Relaxed structures from a DFT study of the gas-phase oxygen transfer Ir(acac)(CO) + N2O → IrO(acac)(CO) + N2; acac: acetylacetonate

They can include metastable forms and fragments. Learned potentials proposed many of the starting structures.

A free molecule (6 C, 7 H, 1 Ir and 4 O atoms, triplet), relaxed in ωB97X-D3(BJ):
18
pbc="F F F"
Ir 1.378 1.819 0.036
C -1.336 -0.688 -2.244
H -1.929 -1.585 -2.025
H -2.003 0.123 -2.575
H -0.642 -0.899 -3.072
C -0.546 -0.216 -1.052
O 0.16 0.832 -1.267
C -0.622 -0.907 0.161
H -1.265 -1.786 0.204
C 0.073 -0.55 1.331
C -0.088 -1.373 2.582
H -0.455 -0.724 3.392
H -0.778 -2.216 2.444
H 0.899 -1.75 2.89
O 0.861 0.443 1.45
C 1.811 3.052 -1.312
O 2.056 3.786 -2.147
O 2.426 2.64 1.206

A free molecule (6 C, 7 H, 1 Ir and 4 O atoms, singlet), relaxed in ωB97X-D3(BJ):
18
pbc="F F F"
Ir 1.477 -0.15 1.732
C -2.651 -0.324 0.42
H -2.869 -1.317 0.841
H -3.035 0.423 1.132
H -3.164 -0.212 -0.543
C -1.159 -0.161 0.298
O -0.523 -0.288 1.412
C -0.578 0.103 -0.941
H -1.241 0.185 -1.802
C 0.805 0.273 -1.165
C 1.311 0.555 -2.555
H 1.867 1.505 -2.545
H 2.023 -0.235 -2.841
H 0.502 0.608 -3.294
O 1.706 0.209 -0.272
C 1.237 -0.479 3.555
O 1.072 -0.681 4.664
O 3.22 -0.014 1.905

The reactants' complex (6 C, 7 H, 1 Ir, 2 N and 4 O atoms, singlet), relaxed in ωB97X-D3(BJ):
20
pbc="F F F"
Ir 0.382 1.834 -0.084
C -0.931 -1.198 2.641
H -1.181 -2.262 2.544
H -1.8 -0.649 3.036
H -0.111 -1.077 3.366
C -0.519 -0.585 1.33
O -0.219 0.665 1.423
C -0.489 -1.363 0.172
H -0.765 -2.412 0.27
C -0.147 -0.902 -1.115
C -0.165 -1.85 -2.285
H -0.86 -1.463 -3.046
H 0.837 -1.873 -2.739
H -0.463 -2.866 -1.997
O 0.185 0.292 -1.399
C 0.577 3.258 1.072
O 0.695 4.139 1.791
N 0.544 3.036 -1.799
N 1.621 2.659 -1.493
O 2.809 2.617 -1.687
